Relaxed point defects in RbNbS2 (P63/mmc)

Each is one defect in a periodic cell, named by the atoms that it adds and removes. Nearby atoms may have rearranged, and its site needn't be the most stable one. Unless it was free, the lattice is the bulk crystal's, which may come from another functional.

One interstitial Nb atom (Nb19Rb18S36, charge -1), loosely relaxed in r2SCAN:
73
Lattice="10.4569 0 0 5.2285 9.0559 0 0 0 16.1487" pbc="T T T"
Rb 3.446 0.036 0.044
Rb 8.78 3.018 0.022
Rb 3.558 5.938 0.031
Rb 7.012 6.04 0.049
Rb 12.198 9.005 0.053
S 3.814 2.404 1.96
S 10.367 1.804 2.445
S 12.129 5.335 2.397
S 6.988 1.95 2.499
S 8.727 5.003 2.54
S 13.939 8.018 2.528
S 10.402 8.13 2.535
S 5.253 5.067 2.556
S 6.99 7.965 2.563
Nb 2.318 1.887 3.664
Nb 11.376 3.599 3.943
Nb 5.256 2.968 3.989
Nb 8.606 2.924 4.065
Nb 6.963 5.968 4.09
Nb 13.919 6.045 4.052
Nb 10.453 6.22 4.088
Nb 5.205 8.904 4.089
Nb 12.175 9.021 4.067
Nb 8.728 8.744 4.25
S 3.69 1.859 5.648
S 10.327 1.91 5.59
S 6.937 1.966 5.593
S 5.188 4.959 5.568
S 8.734 4.981 5.597
S 13.924 8.008 5.617
S 12.179 5.173 5.662
S 6.904 7.876 5.712
S 10.56 8.042 5.737
Rb 1.764 2.99 7.916
Rb 7.027 0.01 8.12
Rb 5.25 2.991 8.087
Rb 8.733 2.99 8.067
Rb 6.977 5.942 8.101
Rb 3.525 6.022 8.09
Rb 10.438 6.012 8.119
Rb 5.238 9.044 8.096
Rb 8.703 9.012 8.127
S 1.763 1.015 10.585
S 5.264 0.995 10.593
S 8.75 0.992 10.6
S 3.517 4.008 10.576
S 7.017 4.009 10.574
S 10.508 4.018 10.569
S 5.255 7.044 10.585
S 12.237 7.038 10.592
S 8.746 7.05 10.586
Nb 3.513 0.01 12.114
Nb 1.779 3.021 12.111
Nb 5.277 3.015 12.107
Nb 8.773 3.013 12.097
Nb 3.523 6.024 12.113
Nb 7.012 6.049 12.092
Nb 10.493 6.043 12.109
Nb 12.238 9.048 12.127
Nb 5.262 9.053 12.124
S 1.765 1.013 13.647
S 5.258 0.993 13.643
S 3.526 4.004 13.636
S 10.485 4.038 13.626
S 7.064 4.056 13.584
S 5.266 7.021 13.639
S 8.733 7.055 13.632
S 8.744 1.007 13.66
S 12.239 7.024 13.654
Rb 5.536 3.096 15.946
Rb 12.12 3.083 16.136
Rb 10.389 6.097 16.132
Rb 5.25 8.968 16.142

One interstitial Nb atom (Nb19Rb18S36, charge -3), loosely relaxed in r2SCAN:
73
Lattice="10.4569 0 0 5.2285 9.0559 0 0 0 16.1487" pbc="T T T"
Rb 3.52 6.041 0.018
Rb 6.928 6.021 0.035
Rb 5.241 3.013 0.072
Rb 10.414 5.916 0.101
Rb 8.74 9.029 0.087
Rb 12.18 8.982 0.053
Rb 15.57 9.05 0.065
S 10.402 2.901 2.08
S 7.007 1.971 2.519
S 3.542 2.075 2.504
S 12.274 5.275 2.524
S 7.053 7.848 2.51
S 10.505 8.013 2.513
S 13.879 7.969 2.544
S 5.223 5.018 2.58
S 8.627 5.122 2.587
Nb 1.26 1.105 2.87
Nb 8.745 3.068 3.979
Nb 12.326 3.367 4.01
Nb 8.854 9.012 4.027
Nb 5.269 2.992 4.082
Nb 10.46 6.069 4.103
Nb 12.19 8.977 4.101
Nb 6.966 5.972 4.171
Nb 13.915 6.047 4.172
Nb 5.101 8.585 4.17
S 10.586 1.907 5.302
S 3.518 2.042 5.583
S 7.049 1.985 5.588
S 8.748 4.953 5.629
S 5.232 4.959 5.664
S 7.084 7.966 5.66
S 10.467 8.037 5.671
S 12.162 5.147 5.753
S 13.796 8.003 5.798
Rb 0.032 0.007 7.976
Rb 3.481 0.033 8.047
Rb 8.802 2.929 7.979
Rb 1.731 2.985 7.959
Rb 6.915 0.011 8.119
Rb 5.277 2.971 8.056
Rb 3.52 5.994 8.129
Rb 6.978 5.987 8.074
Rb 10.39 6.043 8.119
S 1.749 1.001 10.578
S 5.219 0.985 10.597
S 8.719 0.986 10.573
S 3.485 4.005 10.568
S 6.996 4.01 10.551
S 10.471 4.007 10.577
S 12.194 7.03 10.594
S 5.241 7.058 10.572
S 8.717 7.057 10.596
Nb 0.012 0.001 12.11
Nb 3.485 0.002 12.131
Nb 1.757 3.003 12.111
Nb 5.246 3.011 12.086
Nb 8.717 3.008 12.097
Nb 3.5 6.041 12.1
Nb 6.977 6.038 12.097
Nb 10.459 6.025 12.12
Nb 12.201 9.043 12.119
S 8.709 0.989 13.633
S 3.529 4.033 13.611
S 6.954 4.034 13.606
S 10.456 4 13.638
S 5.237 7.043 13.638
S 1.74 0.996 13.658
S 5.237 1.013 13.658
S 8.712 7.027 13.658
S 12.2 7.018 13.656
Rb 8.533 3.004 16.033
Rb 1.927 3.081 16.066

One interstitial Nb atom (Nb19Rb18S36, charge +2, atomic moments summing to 2.6 μB), loosely relaxed in r2SCAN:
73
Lattice="10.4569 0 0 5.2285 9.0559 0 0 0 16.1487" pbc="T T T"
Nb 1.778 1.034 1.859
S 6.992 2.039 2.532
S 5.261 5.04 2.529
S 8.719 5.037 2.521
S 12.218 5.035 2.507
S 10.469 8.066 2.508
S 13.963 8.064 2.514
S 3.66 2.112 2.616
S 10.323 2.092 2.609
S 6.975 7.9 2.606
Nb 6.982 0 4.04
Nb 3.491 6.047 4.039
Nb 10.477 6.049 4.035
Nb 5.309 3.069 4.091
Nb 8.676 3.072 4.088
Nb 12.212 3.052 4.092
Nb 6.995 5.983 4.088
Nb 8.75 9.05 4.093
Nb 15.675 9.05 4.097
S 3.525 2.038 5.605
S 6.997 1.989 5.604
S 10.465 2.038 5.61
S 5.223 5.069 5.605
S 8.753 5.058 5.606
S 12.212 5.077 5.562
S 10.502 8.037 5.563
S 13.924 8.039 5.564
S 6.995 8.05 5.611
Rb 0.014 0.009 8.097
Rb 3.516 0.014 8.099
Rb 6.992 0.004 8.105
Rb 1.77 3.037 8.1
Rb 5.26 3.037 8.106
Rb 8.736 3.033 8.108
Rb 3.499 6.052 8.105
Rb 6.995 6.051 8.108
Rb 10.487 6.054 8.105
S 1.767 1.018 10.544
S 5.256 1.016 10.537
S 8.737 1.015 10.538
S 3.51 4.04 10.537
S 6.999 4.04 10.529
S 10.485 4.039 10.537
S 5.249 7.057 10.538
S 8.742 7.059 10.537
S 12.224 7.056 10.547
Nb 5.273 3.043 12.045
Nb 8.73 3.042 12.047
Nb 7 6.039 12.047
Nb 0.028 0.016 12.061
Nb 3.515 0.017 12.06
Nb 6.999 0.01 12.058
Nb 1.772 3.035 12.06
Nb 3.509 6.056 12.058
Nb 10.488 6.055 12.057
S 1.768 1.019 13.59
S 5.282 1.046 13.557
S 8.712 1.043 13.56
S 3.549 4.049 13.556
S 6.997 4.038 13.592
S 10.446 4.05 13.557
S 5.26 7.021 13.56
S 8.732 7.02 13.557
S 12.223 7.055 13.615
Rb 12.228 3.271 15.83
Rb 8.941 8.956 15.833
Rb 15.521 8.96 15.843
Rb 7 0.032 16.107
Rb 5.239 3.025 16.072
Rb 8.759 3.023 16.07
Rb 3.528 6.047 16.108
Rb 10.466 6.043 16.111
Rb 6.998 6.073 16.069

One interstitial Nb atom (Nb19Rb18S36, charge -2, atomic moments summing to 0.8 μB), loosely relaxed in r2SCAN:
73
Lattice="10.4569 0 0 5.2285 9.0559 0 0 0 16.1487" pbc="T T T"
Rb 8.764 3.01 0.041
Rb 12.082 3.091 0.016
Rb 10.389 6.091 0.015
Rb 5.246 8.949 0.009
Rb 3.435 0.041 0.07
Rb 3.564 5.928 0.057
Rb 7.02 6.04 0.08
Rb 12.189 9.001 0.068
S 3.769 2.42 1.936
S 10.374 1.811 2.42
S 12.153 5.358 2.409
S 6.963 1.942 2.493
S 8.742 4.982 2.543
S 13.944 8.032 2.523
S 10.405 8.133 2.533
S 5.266 5.072 2.554
S 7.005 7.98 2.564
Nb 2.277 1.886 3.666
Nb 5.214 2.954 3.983
Nb 11.327 3.638 3.953
Nb 8.604 2.88 4.055
Nb 6.983 5.974 4.087
Nb 13.947 6.071 4.053
Nb 10.463 6.238 4.1
Nb 5.208 8.914 4.082
Nb 12.176 9.02 4.071
Nb 8.759 8.756 4.264
S 10.338 1.91 5.601
S 6.918 1.966 5.592
S 5.204 4.961 5.562
S 8.75 4.959 5.593
S 13.94 8.024 5.622
S 3.665 1.847 5.65
S 12.219 5.193 5.66
S 6.919 7.881 5.711
S 10.577 8.042 5.762
Rb 1.754 2.996 7.874
Rb 8.727 2.981 8.046
Rb 7.041 0.018 8.108
Rb 5.239 2.99 8.061
Rb 6.986 5.933 8.075
Rb 3.535 6.025 8.068
Rb 10.444 5.999 8.094
Rb 5.247 9.036 8.082
Rb 8.705 9.011 8.113
S 1.764 1.014 10.583
S 5.265 0.994 10.591
S 8.753 0.989 10.599
S 3.515 4.006 10.572
S 7.014 4.006 10.57
S 10.505 4.014 10.566
S 5.258 7.039 10.583
S 8.748 7.048 10.582
S 12.238 7.036 10.588
Nb 3.513 0.008 12.114
Nb 1.777 3.019 12.111
Nb 5.273 3.014 12.106
Nb 8.77 3.011 12.096
Nb 3.523 6.02 12.112
Nb 7.015 6.045 12.091
Nb 10.493 6.041 12.107
Nb 5.265 9.049 12.124
Nb 12.238 9.045 12.127
S 1.765 1.012 13.649
S 5.258 0.993 13.645
S 3.522 4.003 13.639
S 10.48 4.037 13.626
S 7.061 4.053 13.587
S 5.269 7.014 13.641
S 8.735 7.053 13.635
S 8.745 1.004 13.661
S 12.239 7.021 13.656
Rb 5.527 3.105 15.97

One interstitial S atom (Nb18Rb18S37, charge +2), loosely relaxed in r2SCAN:
73
Lattice="10.4569 0 0 5.2285 9.0559 0 0 0 16.1487" pbc="T T T"
S 6.974 1.951 2.424
S 10.403 1.953 2.418
S 5.206 5.051 2.424
S 8.698 5.055 2.398
S 12.184 5.067 2.41
S 13.923 7.989 2.464
S 6.96 8.06 2.502
S 10.443 8.057 2.489
S 3.466 2.017 2.625
Nb 8.686 3.034 3.905
Nb 12.002 3.112 3.94
Nb 5.363 3.087 3.958
Nb 3.465 5.993 4.001
Nb 6.954 5.988 3.962
Nb 10.439 6.005 3.962
Nb 12.225 8.991 3.993
Nb 15.608 8.991 3.991
Nb 8.709 8.949 4.121
S 7.108 1.998 5.496
S 10.267 2.007 5.486
S 5.238 5.018 5.522
S 8.7 5.005 5.487
S 12.156 5.021 5.518
S 6.906 7.878 5.53
S 10.498 7.892 5.535
S 13.922 7.996 5.543
S 2.416 1.696 5.691
S 4.448 1.707 5.723
Rb 0.025 0.041 8.049
Rb 6.931 0.037 8.061
Rb 8.715 3.042 8.106
Rb 6.986 6.028 8.094
Rb 10.431 6.024 8.092
Rb 13.934 6.068 8.069
Rb 5.288 3.142 8.233
Rb 12.173 3.133 8.241
Rb 8.699 8.999 8.151
S 1.742 1.026 10.576
S 5.221 1.029 10.574
S 8.711 1.023 10.559
S 3.489 4.047 10.595
S 6.991 4.045 10.605
S 10.436 4.043 10.601
S 5.233 7.059 10.554
S 8.712 7.051 10.585
S 12.19 7.057 10.555
Nb 3.487 0.021 12.098
Nb 6.971 0.018 12.083
Nb 10.457 0.018 12.083
Nb 5.235 3.038 12.109
Nb 8.717 3.03 12.113
Nb 12.2 3.038 12.108
Nb 6.973 6.061 12.103
Nb 10.458 6.061 12.101
Nb 13.945 6.063 12.085
S 1.736 1.015 13.62
S 5.228 1.015 13.62
S 8.711 1.005 13.61
S 3.484 4.043 13.62
S 6.966 4.042 13.631
S 10.459 4.042 13.629
S 5.221 7.062 13.601
S 8.711 7.07 13.623
S 12.201 7.061 13.601
Rb 13.938 6.04 16.049
Rb 3.476 0.034 16.136
Rb 1.75 3.008 16.105
Rb 5.203 3.008 16.108
Rb 8.7 3.023 16.058
Rb 6.956 6.067 16.068
Rb 10.448 6.066 16.062
Rb 5.217 9.033 16.076
Rb 12.198 9.036 16.071

One interstitial S atom (Nb18Rb18S37, charge -2), loosely relaxed in r2SCAN:
73
Lattice="10.4569 0 0 5.2285 9.0559 0 0 0 16.1487" pbc="T T T"
Rb 10.333 5.963 -0.002
Rb 8.926 2.736 0.081
Rb 6.842 6.355 0.084
Rb 6.534 0.144 0.329
S 0.683 0.379 0.291
Rb 3.392 5.585 0.324
S 3.507 2.025 2.563
S 6.986 2.041 2.622
S 5.259 5.034 2.621
S 8.68 5.011 2.595
S 12.111 5.01 2.63
S 10.392 7.983 2.631
S 13.918 8.039 2.568
S 10.449 2.032 2.693
S 6.984 8.035 2.693
Nb 1.734 3.004 4.142
Nb 5.225 3.018 4.133
Nb 13.913 6.031 4.115
Nb 12.178 9.035 4.117
Nb 15.673 9.049 4.141
Nb 8.696 9.055 4.142
Nb 8.716 3.02 4.169
Nb 6.974 6.04 4.169
Nb 10.408 6.008 4.154
S 3.495 2.019 5.647
S 13.921 8.039 5.636
S 6.961 1.994 5.656
S 10.465 2.005 5.689
S 5.206 5.036 5.655
S 8.696 5.022 5.686
S 12.191 5.027 5.655
S 10.448 8.043 5.656
S 6.968 8.063 5.689
Rb 0.002 0.001 8.094
Rb 3.524 0.029 8.09
Rb 6.983 0.001 8.094
Rb 1.787 3.037 8.09
Rb 5.248 3.032 8.09
Rb 8.736 3.027 8.096
Rb 3.492 6.049 8.095
Rb 6.99 6.054 8.096
Rb 10.481 6.051 8.092
S 1.798 1.036 10.513
S 8.746 1.031 10.521
S 7.003 4.044 10.517
S 10.531 4.058 10.522
S 5.267 7.058 10.523
S 8.78 7.09 10.523
S 5.287 1.047 10.561
S 3.549 4.055 10.561
S 12.245 7.07 10.563
Nb 0.068 0.039 12.038
Nb 8.765 3.093 12.019
Nb 7.059 6.047 12.021
Nb 3.54 0.048 12.056
Nb 7.014 0.029 12.078
Nb 1.81 3.042 12.056
Nb 5.297 3.06 12.088
Nb 3.532 6.061 12.079
Nb 10.497 6.06 12.061
S 1.807 1.043 13.529
S 8.747 1.157 13.484
S 5.373 6.997 13.49
S 5.28 1.048 13.621
S 3.545 4.047 13.622
S 10.502 4.045 13.583
S 7.068 4.08 13.604
S 12.176 7.031 13.627
S 8.755 7.072 13.583
Rb 14.23 8.224 15.424
Rb 3.458 0.026 16.111
Rb 1.747 2.969 16.123
Rb 5.418 3.129 16.113

One interstitial S atom (Nb18Rb18S37, charge +1, atomic moments summing to 0.8 μB), loosely relaxed in r2SCAN:
73
Lattice="10.4569 0 0 5.2285 9.0559 0 0 0 16.1487" pbc="T T T"
Rb 3.476 0.033 -0.001
S 6.983 1.956 2.405
S 10.403 1.952 2.403
S 5.204 5.038 2.42
S 8.702 5.056 2.394
S 12.188 5.051 2.415
S 6.971 8.049 2.491
S 10.428 8.05 2.482
S 13.921 7.988 2.458
S 3.47 2.002 2.635
Nb 8.691 3.03 3.897
Nb 12.004 3.078 3.945
Nb 5.372 3.065 3.954
Nb 3.467 5.989 3.998
Nb 6.948 5.986 3.956
Nb 10.446 6 3.958
Nb 12.217 9.002 3.981
Nb 15.617 8.998 3.979
Nb 8.701 8.966 4.132
S 7.115 2.001 5.49
S 10.272 2.003 5.482
S 5.241 5.01 5.52
S 8.701 5.006 5.484
S 12.158 5.009 5.516
S 6.898 7.885 5.52
S 10.497 7.896 5.525
S 13.921 8.004 5.529
S 2.432 1.689 5.753
S 4.469 1.713 5.772
Rb 0.029 0.047 8.027
Rb 6.922 0.047 8.036
Rb 13.934 6.077 8.046
Rb 8.711 3.043 8.088
Rb 6.984 6.033 8.075
Rb 10.428 6.03 8.074
Rb 8.7 8.991 8.148
Rb 5.28 3.165 8.246
Rb 12.16 3.159 8.242
S 5.232 7.06 10.548
S 12.188 7.059 10.548
S 1.741 1.031 10.571
S 5.22 1.031 10.571
S 8.71 1.025 10.553
S 6.995 4.048 10.604
S 10.431 4.047 10.601
S 3.484 4.051 10.596
S 8.711 7.05 10.583
Nb 3.484 0.022 12.098
Nb 6.97 0.019 12.081
Nb 10.456 0.019 12.082
Nb 5.234 3.04 12.11
Nb 8.716 3.03 12.116
Nb 12.197 3.039 12.109
Nb 6.972 6.063 12.104
Nb 10.456 6.062 12.103
Nb 13.943 6.066 12.086
S 1.735 1.016 13.625
S 5.227 1.016 13.624
S 8.71 1.004 13.614
S 3.483 4.045 13.626
S 6.963 4.044 13.637
S 10.46 4.043 13.636
S 5.22 7.064 13.605
S 8.71 7.072 13.629
S 12.201 7.064 13.605
Rb 1.755 3.003 16.123
Rb 5.198 3.003 16.12
Rb 8.704 3.025 16.063
Rb 13.934 6.039 16.062
Rb 6.954 6.062 16.081
Rb 10.452 6.063 16.074
Rb 5.217 9.028 16.087
Rb 12.196 9.032 16.084

One interstitial S atom (Nb18Rb18S37, charge -1, atomic moments summing to 0.7 μB), loosely relaxed in r2SCAN:
73
Lattice="10.4569 0 0 5.2285 9.0559 0 0 0 16.1487" pbc="T T T"
Rb 10.352 5.974 0.004
Rb 8.92 2.769 0.076
Rb 6.866 6.332 0.076
Rb 6.551 0.153 0.326
S 0.734 0.405 0.287
Rb 3.407 5.596 0.32
S 3.504 2.023 2.56
S 6.987 2.039 2.619
S 5.258 5.034 2.618
S 8.683 5.013 2.587
S 12.118 5.011 2.624
S 10.398 7.988 2.624
S 13.922 8.04 2.564
S 10.458 2.015 2.68
S 6.973 8.053 2.679
Nb 3.466 0.004 4.13
Nb 1.737 3 4.131
Nb 5.224 3.017 4.122
Nb 6.969 6.04 4.149
Nb 10.413 6.011 4.142
Nb 13.914 6.031 4.111
Nb 12.179 9.034 4.111
Nb 15.667 9.046 4.141
Nb 8.715 3.016 4.151
S 3.494 2.018 5.639
S 6.962 1.997 5.646
S 5.21 5.034 5.646
S 12.19 5.024 5.646
S 10.444 8.045 5.646
S 13.916 8.036 5.635
S 10.463 2.005 5.678
S 8.697 5.023 5.667
S 6.966 8.06 5.677
Rb 0.002 0.001 8.097
Rb 3.516 0.028 8.094
Rb 6.974 0.002 8.098
Rb 1.782 3.031 8.094
Rb 5.244 3.029 8.095
Rb 8.735 3.029 8.093
Rb 3.489 6.041 8.098
Rb 6.991 6.052 8.094
Rb 10.479 6.05 8.092
S 1.79 1.033 10.534
S 8.737 1.032 10.526
S 6.997 4.04 10.522
S 10.531 4.057 10.534
S 5.262 7.051 10.527
S 8.779 7.091 10.534
S 5.272 1.042 10.577
S 3.537 4.045 10.577
S 12.243 7.068 10.574
Nb 0.053 0.031 12.043
Nb 8.76 3.093 12.022
Nb 7.058 6.042 12.023
Nb 3.527 0.041 12.082
Nb 7.008 0.032 12.087
Nb 1.798 3.036 12.082
Nb 5.293 3.058 12.097
Nb 3.531 6.056 12.088
Nb 10.497 6.06 12.071
S 8.744 1.161 13.489
S 5.376 6.991 13.491
S 1.771 1.023 13.557
S 5.277 1.048 13.627
S 3.544 4.044 13.627
S 10.491 4.047 13.589
S 7.063 4.078 13.606
S 12.18 7.033 13.631
S 8.752 7.062 13.588
Rb 14.245 8.228 15.415
Rb 3.507 0.014 16.108
Rb 1.763 3.019 16.117
Rb 5.415 3.127 16.109

Rb in place of one Nb atom (Nb17Rb19S36, charge -2, atomic moments summing to 1.6 μB), relaxed in r2SCAN:
72
Lattice="10.4569 0 0 5.2285 9.0559 0 0 0 16.1487" pbc="T T T"
Rb 10.451 6.028 0.033
Rb 5.222 3.008 0.06
Rb 0.008 0.001 0.257
S 10.456 2.384 2.362
S 7.291 7.858 2.364
S 13.65 7.876 2.378
S 3.466 1.996 2.527
S 6.978 2.001 2.521
S 5.227 5.032 2.519
S 8.725 5.035 2.484
S 12.186 5.049 2.475
S 10.467 8.018 2.472
Rb 0.025 0.015 4.037
Nb 5.225 3.01 4.036
Nb 8.695 3.135 4.036
Nb 12.196 3.154 4.036
Nb 7.062 5.953 4.036
Nb 10.455 6.03 4.036
Nb 13.849 5.958 4.036
Nb 8.834 8.976 4.036
Nb 12.087 8.999 4.036
S 3.466 1.996 5.545
S 6.978 2.001 5.552
S 5.227 5.031 5.554
S 8.725 5.035 5.589
S 12.186 5.049 5.598
S 10.467 8.018 5.601
S 10.456 2.384 5.711
S 7.291 7.858 5.709
S 13.65 7.876 5.695
Rb 0.007 0.001 7.815
Rb 5.222 3.008 8.012
Rb 10.451 6.027 8.04
Rb 3.516 0.033 8.081
Rb 6.952 0.031 8.079
Rb 1.794 3.021 8.081
Rb 8.661 3.016 8.083
Rb 3.508 5.997 8.08
Rb 6.946 5.987 8.083
S 1.737 0.999 10.574
S 5.235 1.01 10.588
S 8.734 0.997 10.573
S 3.496 4.024 10.589
S 6.97 4.021 10.589
S 10.462 4.023 10.582
S 8.717 7.044 10.581
S 12.205 7.043 10.581
S 5.234 7.061 10.573
Nb 0.01 0.004 12.111
Nb 3.488 0.004 12.111
Nb 6.989 0.004 12.111
Nb 1.75 3.015 12.111
Nb 5.236 3.02 12.111
Nb 8.725 3.013 12.111
Nb 3.5 6.048 12.111
Nb 6.974 6.047 12.111
Nb 10.465 6.04 12.111
S 1.737 0.999 13.648
S 5.235 1.01 13.634
S 8.734 0.997 13.648
S 3.496 4.024 13.633
S 6.97 4.021 13.632
S 10.462 4.023 13.64
S 8.717 7.044 13.64
S 12.206 7.043 13.641
S 5.234 7.061 13.648
Rb 3.516 0.033 16.141
Rb 6.952 0.03 16.143
Rb 1.794 3.021 16.14
Rb 8.661 3.016 16.138
Rb 3.508 5.998 16.142
Rb 6.946 5.988 16.138

Rb in place of one Nb atom (Nb17Rb19S36, charge -4), relaxed in r2SCAN:
72
Lattice="10.4569 0 0 5.2285 9.0559 0 0 0 16.1487" pbc="T T T"
Rb 3.516 0.026 0.027
Rb 6.947 0.031 0.019
Rb 1.795 3.009 0.028
Rb 8.662 3.005 0.024
Rb 3.516 5.976 0.017
Rb 6.945 5.975 0.021
Rb 5.221 2.997 0.074
Rb 10.453 6.018 0.07
Rb 5.23 9.041 0.275
S 13.644 7.86 2.345
S 10.457 2.338 2.358
S 7.268 7.861 2.355
S 3.487 1.998 2.515
S 6.977 2.001 2.511
S 5.234 5.019 2.511
S 8.723 5.02 2.493
S 12.193 5.024 2.481
S 10.462 8.022 2.478
Nb 5.233 3.006 4.036
Nb 8.698 3.102 4.036
Nb 12.214 3.106 4.036
Nb 13.86 5.942 4.036
Nb 7.051 5.954 4.036
Nb 10.456 6.02 4.036
Rb 5.219 9.029 4.037
Nb 8.815 9 4.036
Nb 12.091 9.007 4.036
S 3.487 1.998 5.558
S 6.976 2.001 5.561
S 5.234 5.019 5.562
S 8.723 5.02 5.58
S 12.193 5.024 5.591
S 10.462 8.022 5.594
S 10.457 2.338 5.716
S 7.269 7.861 5.718
S 13.643 7.86 5.728
Rb 5.23 9.041 7.798
Rb 3.516 0.027 8.046
Rb 1.796 3.009 8.045
Rb 5.221 2.996 7.998
Rb 8.661 3.005 8.049
Rb 10.453 6.018 8.002
Rb 6.946 0.031 8.054
Rb 3.516 5.976 8.056
Rb 6.945 5.974 8.051
S 1.737 0.99 10.573
S 5.234 0.999 10.589
S 8.733 0.989 10.574
S 3.494 4.013 10.59
S 6.973 4.013 10.59
S 10.463 4.014 10.58
S 5.236 7.049 10.575
S 8.719 7.034 10.58
S 12.208 7.035 10.58
Nb 1.75 3.004 12.111
Nb 5.237 3.011 12.111
Nb 8.728 3.005 12.111
Nb 3.501 6.038 12.111
Nb 6.977 6.038 12.111
Nb 10.468 6.031 12.111
Nb 5.24 9.05 12.111
Nb 8.716 9.05 12.111
Nb 12.218 9.052 12.111
S 1.737 0.99 13.649
S 5.234 0.998 13.632
S 8.733 0.989 13.648
S 3.494 4.014 13.632
S 6.973 4.013 13.632
S 10.463 4.014 13.642
S 5.236 7.049 13.647
S 8.719 7.034 13.642
S 12.207 7.035 13.642

Rb in place of one Nb atom (Nb17Rb19S36, charge -1, atomic moments summing to 0.8 μB), relaxed in r2SCAN:
72
Lattice="10.4569 0 0 5.2285 9.0559 0 0 0 16.1487" pbc="T T T"
Rb 5.229 3.013 0.038
Rb 10.464 6.039 0.009
Rb 5.234 9.055 0.246
S 10.448 2.386 2.375
S 7.291 7.847 2.377
S 13.638 7.864 2.387
S 3.476 2.001 2.525
S 6.981 1.994 2.523
S 5.226 5.044 2.52
S 8.737 5.039 2.469
S 12.18 5.038 2.48
S 10.458 8.023 2.486
Rb 0.015 0.008 4.036
Nb 5.232 3.02 4.036
Nb 12.192 3.139 4.036
Nb 8.698 3.158 4.036
Nb 7.086 5.944 4.036
Nb 10.449 6.026 4.036
Nb 13.837 5.96 4.036
Nb 8.815 8.985 4.036
Nb 12.098 8.989 4.036
S 3.476 2.001 5.548
S 6.981 1.994 5.55
S 5.226 5.044 5.552
S 8.738 5.039 5.603
S 12.18 5.038 5.592
S 10.458 8.023 5.587
S 10.448 2.386 5.698
S 7.291 7.847 5.696
S 13.638 7.864 5.686
Rb 5.234 9.055 7.827
Rb 5.229 3.014 8.035
Rb 3.511 0.031 8.101
Rb 6.951 0.026 8.101
Rb 1.786 3.019 8.102
Rb 8.669 3.018 8.111
Rb 3.503 5.999 8.105
Rb 6.954 5.993 8.113
Rb 10.464 6.039 8.063
S 1.735 0.998 10.575
S 5.234 1.01 10.589
S 8.735 0.996 10.574
S 3.495 4.022 10.59
S 6.97 4.021 10.592
S 10.462 4.024 10.583
S 8.719 7.044 10.584
S 12.207 7.044 10.584
S 5.233 7.062 10.575
Nb 0.009 0.003 12.111
Nb 3.487 0.005 12.111
Nb 6.989 0.005 12.111
Nb 1.749 3.014 12.111
Nb 5.236 3.02 12.111
Nb 8.726 3.013 12.111
Nb 3.501 6.047 12.111
Nb 6.974 6.047 12.111
Nb 10.467 6.041 12.111
S 1.734 0.998 13.647
S 5.234 1.01 13.632
S 8.735 0.996 13.647
S 3.496 4.022 13.632
S 6.97 4.021 13.629
S 10.462 4.024 13.638
S 8.719 7.044 13.638
S 12.207 7.044 13.637
S 5.233 7.062 13.647
Rb 3.511 0.03 16.12
Rb 6.951 0.026 16.12
Rb 1.786 3.019 16.12
Rb 8.669 3.018 16.11
Rb 3.503 5.999 16.116
Rb 6.954 5.993 16.109

Rb in place of one Nb atom (Nb17Rb19S36, charge -3, atomic moments summing to 0.8 μB), relaxed in r2SCAN:
72
Lattice="10.4569 0 0 5.2285 9.0559 0 0 0 16.1487" pbc="T T T"
Rb 3.511 0.04 0.022
Rb 6.944 0.041 0.011
Rb 1.791 3.013 0.023
Rb 8.67 3.018 0.015
Rb 3.509 5.985 0.008
Rb 6.954 5.99 0.012
Rb 5.232 3.017 0.072
Rb 10.466 6.041 0.064
Rb 5.226 9.047 0.287
S 10.452 2.345 2.372
S 7.268 7.868 2.369
S 13.627 7.861 2.353
S 3.498 2.015 2.515
S 6.979 2.006 2.513
S 5.231 5.042 2.514
S 8.733 5.033 2.484
S 12.185 5.022 2.485
S 10.45 8.037 2.487
Nb 5.241 3.025 4.036
Nb 8.698 3.129 4.036
Nb 12.22 3.104 4.036
Nb 7.07 5.957 4.036
Nb 10.453 6.028 4.036
Nb 13.845 5.95 4.036
Nb 8.804 9.025 4.036
Nb 12.086 9.013 4.036
Rb 15.663 9.029 4.037
S 3.498 2.015 5.558
S 6.98 2.006 5.56
S 5.231 5.042 5.559
S 8.733 5.033 5.588
S 12.185 5.022 5.587
S 10.45 8.037 5.586
S 10.452 2.345 5.701
S 7.268 7.868 5.704
S 13.626 7.861 5.72
Rb 5.226 9.047 7.786
Rb 1.791 3.013 8.05
Rb 5.232 3.017 8
Rb 10.466 6.041 8.008
Rb 3.511 0.04 8.051
Rb 6.943 0.041 8.062
Rb 8.67 3.018 8.058
Rb 3.509 5.985 8.065
Rb 6.954 5.99 8.061
S 1.736 0.999 10.572
S 5.234 1.012 10.587
S 8.735 1 10.572
S 3.495 4.022 10.587
S 6.975 4.023 10.588
S 10.465 4.027 10.578
S 8.722 7.046 10.579
S 12.209 7.047 10.58
S 5.236 7.06 10.572
Nb 0.01 0.004 12.111
Nb 3.488 0.006 12.111
Nb 6.99 0.007 12.111
Nb 1.75 3.015 12.111
Nb 5.238 3.022 12.111
Nb 8.729 3.016 12.111
Nb 3.502 6.047 12.111
Nb 6.978 6.049 12.111
Nb 10.469 6.043 12.111
S 1.736 0.999 13.649
S 5.234 1.012 13.635
S 8.735 1 13.649
S 3.495 4.022 13.634
S 6.975 4.023 13.633
S 10.465 4.027 13.643
S 8.722 7.046 13.643
S 12.209 7.047 13.642
S 5.236 7.06 13.649
